Relaxed point defects in Na2ZnGeO4 (I-4)

Each is one defect in a periodic cell, named by the atoms that it adds and removes. Nearby atoms may have rearranged, and its site needn't be the most stable one. Unless it was free, the lattice is the bulk crystal's, which may come from another functional.

Ge in place of one Zn atom (Ge9Na16O32Zn7, charge +2), loosely relaxed in r2SCAN:
64
Lattice="-10.3354 0 0 0 -10.3354 0 -5.1677 -5.1677 7.7796" pbc="T T T"
Zn -2.6 -7.745 0.037
Na -0.001 -5.17 0
Zn -7.741 -2.589 0.038
Na -5.172 -5.168 0.13
O -8.703 -9.178 0.97
O -6.833 -6.404 0.991
O -1.671 -6.307 0.975
O -8.669 -4.028 0.975
O -3.509 -3.934 0.987
O -1.64 -1.158 0.967
O -3.492 -9.109 1.147
O -6.846 -1.227 1.151
Na -10.289 -7.653 1.76
Na -10.386 -2.679 1.751
Ge -7.751 -5.211 1.942
Ge -2.588 -5.123 1.94
Ge -2.593 -10.395 1.953
Ge -7.745 -10.275 1.953
Na -5.206 -7.72 2.078
Na -5.132 -2.616 2.082
O -9.067 -11.156 2.945
O -11.606 -9.515 2.944
O -8.934 -6.132 2.902
O -3.766 -6.067 2.874
O -6.573 -4.267 2.875
O -11.741 -4.2 2.9
O -3.715 -11.281 2.976
O -6.623 -9.386 2.973
Na -2.611 -7.765 3.777
Zn -10.338 -5.166 3.846
Na -7.73 -2.568 3.772
Ge -10.338 -10.337 3.887
Zn -5.17 -10.334 3.931
Zn -5.17 -5.168 3.889
Na -12.907 -12.944 4.001
Na -7.767 -7.726 4.002
O -11.159 -11.606 4.831
O -9.518 -9.067 4.829
O -11.284 -6.622 4.799
O -9.39 -3.714 4.803
O -6.135 -11.74 4.871
O -4.204 -8.931 4.875
O -6.071 -6.571 4.903
O -4.269 -3.764 4.902
Na -12.953 -5.205 5.697
Na -7.721 -5.128 5.697
Ge -10.278 -12.926 5.823
Ge -5.213 -12.92 5.834
Ge -10.396 -7.744 5.82
Ge -5.126 -7.75 5.836
Na -7.658 -10.383 6.02
Na -13.015 -10.284 6.02
O -11.564 -13.826 6.628
O -9.11 -6.845 6.625
O -6.404 -13.838 6.788
O -14.364 -12.002 6.799
O -9.18 -11.971 6.808
O -11.496 -8.696 6.806
O -6.307 -8.668 6.804
O -14.27 -6.829 6.787
Na -5.172 -5.168 7.643
Zn -12.929 -12.933 7.739
Zn -7.749 -7.739 7.738
Na -10.337 -5.169 7.777

Zn in place of one Na atom (Ge20Na39O80Zn21, charge +1), relaxed in r2SCAN:
160
Lattice="10.3354 5.1677 -7.7796 -5.1677 10.3354 -7.7796 10.3354 5.1677 7.7796" pbc="T T T"
O 6.536 14.542 -12.673
Na 2.572 12.903 -11.63
Na 7.74 12.908 -11.641
O 0.931 11.718 -10.652
O 6.092 11.736 -10.664
O 4.22 14.102 -10.659
O 9.396 14.115 -10.692
Na 2.582 10.316 -9.709
Na 7.742 10.346 -9.729
Ge -0.001 12.907 -9.716
Ge 5.16 12.917 -9.716
Ge 10.331 12.929 -9.743
Na 7.763 15.499 -9.684
O 6.394 8.668 -8.795
O -1.19 11.972 -8.769
O 3.979 11.979 -8.771
O 9.144 11.993 -8.804
O 6.345 13.854 -8.778
O 11.517 13.858 -8.795
O 9.166 17.156 -8.765
O 9.316 6.694 -8.639
Zn 2.583 7.752 -7.766
Zn 7.783 7.753 -7.783
Na 0.016 10.334 -7.754
Na 5.173 10.316 -7.794
Na 10.339 10.351 -7.803
Zn 2.582 12.92 -7.774
Zn 7.751 12.917 -7.785
Na 10.356 15.506 -7.761
Zn 12.919 18.114 -7.774
O 13.977 19.652 -6.924
O 6.83 6.371 -6.8
O -1.664 9.134 -6.803
O 8.702 9.147 -6.788
O 3.522 9.154 -6.764
O 1.658 11.527 -6.755
O 6.823 11.504 -6.793
O 11.993 11.507 -6.792
O 3.518 14.325 -6.781
O 8.692 14.315 -6.787
O 13.845 14.332 -6.792
O 12.005 16.727 -6.761
Ge 7.796 5.219 -5.861
Ge -2.629 10.285 -5.861
Na 5.165 12.907 -5.87
Na -0.004 7.733 -5.806
Na 5.17 7.77 -5.803
Na 10.336 7.776 -5.821
Ge 2.593 10.34 -5.816
Ge 7.765 10.334 -5.841
Ge 12.913 10.324 -5.834
Na 10.354 12.916 -5.845
Ge 7.754 15.495 -5.842
Ge 12.925 15.514 -5.833
Na 10.325 18.076 -5.831
Na 15.5 18.061 -5.824
O 6.639 4.215 -4.966
O -1.473 11.288 -4.965
O -1.422 6.077 -4.86
O 3.778 6.088 -4.885
O 8.967 6.127 -4.893
O 1.387 9.416 -4.886
O 6.589 9.427 -4.859
O 11.734 9.388 -4.887
O 3.778 11.275 -4.866
O 8.952 11.267 -4.903
O 14.099 11.263 -4.896
O 6.567 14.555 -4.901
O 11.74 14.575 -4.895
O 8.937 16.427 -4.896
O 14.104 16.451 -4.886
Zn -0.025 5.133 -3.856
Zn 5.203 5.144 -3.926
Na 2.58 7.751 -3.893
Na 7.762 7.761 -3.861
Zn 10.341 10.336 -3.882
Zn 15.504 10.342 -3.893
Zn -0.037 10.36 -3.925
Zn 5.191 10.37 -3.855
Na 2.571 12.93 -3.917
Na 7.766 12.909 -3.928
Na 12.919 12.916 -3.881
Zn 10.334 15.497 -3.893
Zn 15.497 15.502 -3.882
Zn 10.335 5.167 -3.849
Na 12.93 7.766 -3.85
O 4.26 3.746 -2.921
O 0.92 6.558 -2.896
O 6.107 6.556 -2.913
O 11.284 6.568 -2.88
O 4.246 8.944 -2.898
O 9.411 8.934 -2.886
O 14.572 8.952 -2.873
O 11.261 11.739 -2.876
O 16.453 11.732 -2.887
O 0.908 11.756 -2.92
O 4.205 14.135 -2.888
O 9.386 14.105 -2.889
O 14.578 14.097 -2.878
O -0.952 3.696 -2.817
O 6.118 11.807 -2.817
Na 2.603 5.165 -1.978
Ge 5.171 7.742 -1.965
Na 2.563 10.336 -1.978
Ge 0.052 2.54 -1.921
Na 7.739 5.171 -1.905
Ge 10.344 7.753 -1.937
Ge 15.504 7.764 -1.936
Na 7.761 10.324 -1.95
Na 18.062 10.336 -1.944
Na 12.924 10.353 -1.929
Ge 10.321 12.926 -1.941
Ge 15.517 12.912 -1.941
Ge 5.114 12.964 -1.921
Na 7.776 15.499 -1.946
O 1.203 3.508 -0.983
O 6.336 3.514 -0.985
O 3.985 6.813 -1.016
O 9.157 6.817 -0.999
O 6.358 8.678 -1.026
O 11.523 8.692 -0.992
O 16.691 8.699 -0.988
O 3.964 11.997 -0.982
O 9.108 12.004 -1.016
O 14.333 11.993 -0.983
O 11.505 13.846 -0.984
O 6.186 13.978 -0.861
Zn 0 0 -0.001
Zn 2.583 2.557 0.005
Na 5.147 5.164 0.017
Na 10.335 5.167 0.001
Zn 2.584 7.752 -0.012
Zn 7.751 7.754 -0.006
Zn 12.921 7.751 0.006
Na 5.164 10.318 -0.024
Na 15.486 10.337 0.026
Na 10.33 10.354 -0.016
Zn 7.719 12.918 -0.004
O 1.524 1.02 0.857
O 3.498 3.944 1.017
O 11.985 6.346 0.999
O 6.811 6.356 0.992
O 13.845 9.145 1.024
O 8.68 9.168 0.985
O 6.801 11.524 0.991
O 11.98 11.517 1.015
Na 5.177 2.594 1.948
Ge 7.749 5.176 1.936
Na 5.149 7.753 1.934
Na 10.338 7.763 1.907
Ge 7.738 10.337 1.938
Ge 12.909 10.331 1.964
O 6.566 4.245 2.883
O 8.935 6.117 2.878
O 6.55 9.404 2.875
O 11.723 9.396 2.913
Zn 10.335 5.168 3.849
Na 12.931 7.739 3.863
Na 7.736 7.761 3.852
O 11.297 6.535 4.893

One Na vacancy (Ge20Na39O80Zn20, charge -1), relaxed in r2SCAN:
159
Lattice="10.3354 5.1677 -7.7796 -5.1677 10.3354 -7.7796 10.3354 5.1677 7.7796" pbc="T T T"
O 6.595 14.573 -12.714
Na 2.597 12.903 -11.674
Na 7.763 12.895 -11.663
Zn 5.217 15.518 -11.696
O 0.936 11.751 -10.667
O 4.302 14.043 -10.727
O 9.407 14.099 -10.658
O 6.164 11.676 -10.613
Na 2.584 10.335 -9.734
Ge 5.206 12.892 -9.73
Ge 10.35 12.924 -9.707
Na 7.77 15.509 -9.7
Ge 10.337 18.072 -9.745
Na 7.806 10.268 -9.475
O 9.122 6.8 -8.836
O 3.998 11.98 -8.789
O 6.374 13.861 -8.796
O 11.543 13.865 -8.78
O 9.168 17.153 -8.768
O 6.293 8.614 -8.723
O 9.207 11.996 -8.712
O -1.126 12.056 -8.724
Na 0.009 10.344 -7.781
Na 5.158 10.325 -7.783
Zn 7.766 12.945 -7.772
Zn 2.603 12.953 -7.817
Na 10.354 15.501 -7.769
Zn 12.908 18.09 -7.772
Na 10.268 5.224 -7.679
Zn 7.768 7.702 -7.747
Na 10.402 10.28 -7.679
O 8.547 9.305 -7.015
O -1.581 9.067 -6.78
O 3.501 9.134 -6.811
O 1.667 11.537 -6.811
O 6.749 11.602 -6.781
O 3.535 14.33 -6.781
O 8.702 14.34 -6.768
O 13.848 14.32 -6.761
O 11.99 16.686 -6.761
O 6.824 6.32 -6.735
O 12.008 11.542 -6.727
O 13.83 19.464 -6.726
Na 5.18 7.753 -5.861
Ge -2.536 10.288 -5.906
Ge 2.584 10.335 -5.872
Ge 7.704 10.382 -5.905
Ge 7.704 5.115 -5.764
Na 0.024 7.725 -5.826
Ge 12.966 10.388 -5.765
Na 5.144 12.945 -5.829
Na 10.337 12.915 -5.819
Ge 7.746 15.518 -5.836
Ge 12.919 15.503 -5.809
Na 10.311 18.06 -5.843
Na 15.503 18.09 -5.818
O 6.483 4.162 -4.887
O -1.391 6.097 -4.908
O 3.753 6.12 -4.905
O 1.401 9.408 -4.917
O 6.552 9.422 -4.945
O -1.382 11.25 -4.948
O 3.767 11.264 -4.918
O 8.908 11.268 -4.937
O 14.187 11.34 -4.888
O 6.558 14.574 -4.909
O 11.717 14.589 -4.867
O 14.121 16.417 -4.867
O 8.925 16.456 -4.892
O 8.78 5.957 -4.653
O 11.888 9.545 -4.656
Na 12.859 7.693 -3.989
Na 7.811 7.81 -3.986
Zn -0.01 5.169 -3.873
Zn 5.144 5.184 -3.894
Na 2.588 7.771 -3.91
Zn -0.004 10.325 -3.908
Zn 5.172 10.346 -3.908
Zn 10.284 10.322 -3.917
Zn 15.526 10.319 -3.895
Na 2.582 12.899 -3.91
Na 7.739 12.943 -3.885
Na 12.906 12.935 -3.894
Zn 5.178 15.502 -3.873
Zn 10.3 15.521 -3.861
Zn 15.537 15.485 -3.861
O 6.094 6.623 -2.957
O 14.576 8.879 -2.959
O -0.939 3.77 -2.886
O 4.227 3.792 -2.873
O 0.937 6.588 -2.904
O 4.228 8.959 -2.895
O 0.94 11.712 -2.895
O 6.096 11.739 -2.877
O 16.444 11.711 -2.874
O 11.2 11.796 -2.949
O 4.232 14.083 -2.903
O 14.567 14.088 -2.887
O 11.287 6.542 -2.836
O 9.383 8.964 -2.834
O 9.338 14.163 -2.833
Na 7.814 5.22 -2.194
Na 12.854 10.282 -2.196
Na 2.58 5.186 -1.971
Ge 5.166 7.766 -1.964
Na 2.585 10.334 -1.955
Na 18.09 10.315 -1.974
Ge 0 2.584 -1.944
Ge 5.195 2.622 -1.943
Ge 10.335 7.752 -1.944
Na 7.732 10.329 -1.918
Ge 5.153 12.914 -1.927
Ge 10.297 12.946 -1.95
Ge 15.476 12.88 -1.943
Na 7.697 15.568 -1.694
O 1.212 3.536 -1.055
O 6.41 3.581 -1.059
O 14.259 11.922 -1.06
O 3.988 6.823 -1.018
O 9.147 6.811 -1.006
O 6.335 8.686 -0.987
O 11.522 8.693 -1.004
O 16.681 8.681 -1.018
O 3.959 11.974 -1
O 9.129 11.978 -1.016
O 11.504 13.858 -1.009
O 6.295 13.842 -0.931
Zn 2.568 2.633 0.032
Na 5.184 5.177 -0.009
Na 10.342 5.172 -0.033
Zn 2.595 7.749 0.008
Zn 7.751 7.739 -0.01
Zn 12.92 7.764 -0.01
Na 5.148 10.336 0.011
Na 10.33 10.331 -0.03
Na 15.487 10.326 -0.009
Zn 7.737 12.893 0.008
Zn 12.9 12.886 -0.037
O 1.789 1.028 0.761
O 3.512 4.016 1.042
O 6.818 6.358 1.018
O 11.981 6.358 0.988
O 8.691 9.144 0.989
O 13.853 9.146 1.017
O 6.801 11.498 1.013
O 11.968 11.509 1.001
Na 5.16 2.585 1.917
Ge 7.764 5.172 1.946
Na 5.192 7.776 1.936
Ge 7.758 10.32 1.944
Ge 12.908 10.332 1.946
Na 10.337 7.752 1.958
O 6.584 4.217 2.876
O 8.938 6.104 2.904
O 6.578 9.382 2.888
O 11.735 9.4 2.906
Na 7.751 7.747 3.928
Na 12.922 7.755 3.929
O 11.275 6.565 4.894

Na in place of one Zn atom (Ge20Na41O80Zn19, charge -1), relaxed in r2SCAN:
160
Lattice="10.3354 5.1677 -7.7796 -5.1677 10.3354 -7.7796 10.3354 5.1677 7.7796" pbc="T T T"
O 6.711 14.42 -12.774
Na 2.552 12.94 -11.784
Na 7.73 12.887 -11.552
O 0.947 11.749 -10.686
O 9.411 14.108 -10.657
O 6.079 11.68 -10.598
O 4.084 13.961 -10.565
Na 7.745 10.31 -9.686
Na 2.616 10.35 -9.738
Ge 5.106 12.865 -9.675
Ge 10.339 12.922 -9.712
Na 7.736 15.518 -9.749
Ge 10.327 18.08 -9.734
O 9.173 6.811 -8.768
O 6.35 8.673 -8.806
O -1.179 11.99 -8.8
O 9.153 11.983 -8.775
O 6.339 13.824 -8.795
O 11.521 13.861 -8.771
O 9.166 17.161 -8.75
O 4.021 11.901 -8.63
Zn 7.75 7.741 -7.775
Zn 2.584 7.751 -7.779
Na 10.341 10.326 -7.786
Na 0.062 10.373 -7.838
Zn 2.595 12.917 -7.783
Zn 7.735 12.914 -7.788
Na 10.325 15.498 -7.773
Zn 12.914 18.105 -7.772
Na 10.337 5.167 -7.711
Na 5.206 10.274 -7.72
O 6.733 6.315 -6.929
O -1.565 9.189 -6.929
O 3.529 9.127 -6.752
O 8.678 9.167 -6.81
O 1.663 11.518 -6.753
O 6.822 11.515 -6.76
O 11.978 11.521 -6.788
O 3.526 14.34 -6.791
O 8.685 14.304 -6.778
O 13.861 14.318 -6.79
O 11.983 16.686 -6.786
O 13.824 19.501 -6.767
Ge 7.697 5.229 -5.884
Ge -2.528 10.274 -5.884
Na 0.025 12.912 -5.872
Na 5.151 12.906 -5.88
Na 5.185 7.72 -5.819
Na 10.319 7.735 -5.812
Na -0.017 7.782 -5.818
Ge 2.598 10.326 -5.822
Ge 7.76 10.327 -5.826
Ge 12.917 10.338 -5.847
Na 10.322 12.908 -5.827
Ge 7.744 15.488 -5.84
Ge 12.922 15.5 -5.848
Na 15.518 18.103 -5.813
O 6.512 4.256 -4.964
O 8.792 6.251 -4.994
O -1.343 11.247 -4.963
O -1.413 6.114 -4.872
O 3.747 6.112 -4.868
O 1.421 9.391 -4.868
O 6.581 9.39 -4.873
O 11.73 9.411 -4.903
O 3.777 11.265 -4.873
O 8.938 11.267 -4.884
O 14.106 11.273 -4.91
O 6.566 14.554 -4.886
O 11.733 14.566 -4.91
O 8.935 16.433 -4.911
O 14.108 16.428 -4.904
Na 12.952 7.729 -4.007
Zn -0.01 5.172 -3.875
Zn 5.166 5.173 -3.903
Na 10.335 5.168 -3.89
Na 2.585 7.752 -3.865
Zn 0.004 10.331 -3.903
Zn 5.178 10.331 -3.875
Zn 10.34 10.338 -3.876
Zn 15.5 10.325 -3.905
Na 2.572 12.927 -3.908
Na 7.746 12.907 -3.868
Na 12.92 12.919 -3.914
Zn 10.34 15.514 -3.905
Zn 15.498 15.501 -3.877
Na 7.773 7.783 -3.773
O -0.929 3.766 -2.869
O 4.239 3.771 -2.896
O 0.938 6.565 -2.871
O 6.093 6.563 -2.876
O 4.231 8.938 -2.87
O 14.558 8.922 -2.909
O 0.931 11.733 -2.897
O 6.098 11.737 -2.869
O 16.433 11.726 -2.906
O 11.28 11.756 -2.912
O 4.221 14.106 -2.894
O 9.408 14.113 -2.906
O 14.56 14.082 -2.912
O 11.418 6.711 -2.787
O 9.424 8.992 -2.817
Ge 5.177 2.591 -1.953
Na 2.595 5.155 -1.951
Na 7.769 5.152 -1.963
Na 12.889 10.317 -1.961
Ge 10.346 12.933 -1.958
Ge 15.494 12.905 -1.958
Ge 0.016 2.576 -1.939
Ge 5.165 7.748 -1.932
Ge 10.397 7.806 -1.896
Na 2.574 10.349 -1.949
Na 7.758 10.36 -1.906
Na 18.079 10.354 -1.897
Ge 5.154 12.928 -1.939
Na 7.765 15.487 -1.897
O 1.2 3.518 -1.003
O 6.338 3.511 -0.969
O 3.982 6.81 -0.991
O 9.165 6.848 -1.014
O 6.35 8.689 -0.994
O 16.683 8.682 -1.022
O 3.969 11.987 -1.003
O 9.153 11.999 -1.027
O 14.294 11.974 -1.029
O 6.332 13.861 -0.99
O 11.545 13.865 -1.028
O 11.482 8.77 -0.851
Na 10.337 5.168 -0.068
Na 15.442 10.297 -0.058
Zn 2.589 2.567 0.008
Na 5.178 5.172 0.008
Zn 2.583 7.752 0
Zn 7.769 7.757 -0.007
Zn 12.909 7.754 -0.004
Na 5.163 10.345 -0.007
Zn 7.754 12.93 0.005
Na 10.297 10.396 0.059
O 1.681 1.171 1.014
O 3.521 3.985 0.995
O 11.979 6.332 0.99
O 6.819 6.367 1.002
O 8.682 9.157 1.02
O 13.84 9.154 1.026
O 6.826 11.505 0.969
O 11.974 11.544 1.029
Ge 7.76 5.183 1.939
Na 10.351 7.762 1.9
Na 15.478 7.758 1.907
Na 5.181 7.762 1.951
Ge 7.744 10.344 1.954
Ge 12.906 10.345 1.958
O 6.57 4.238 2.868
O 8.938 6.117 2.895
O 6.564 9.405 2.896
O 11.726 9.406 2.906
Zn 10.337 5.168 3.89
Na 12.934 7.744 3.872
Na 7.759 7.765 3.91
O 11.285 6.567 4.885
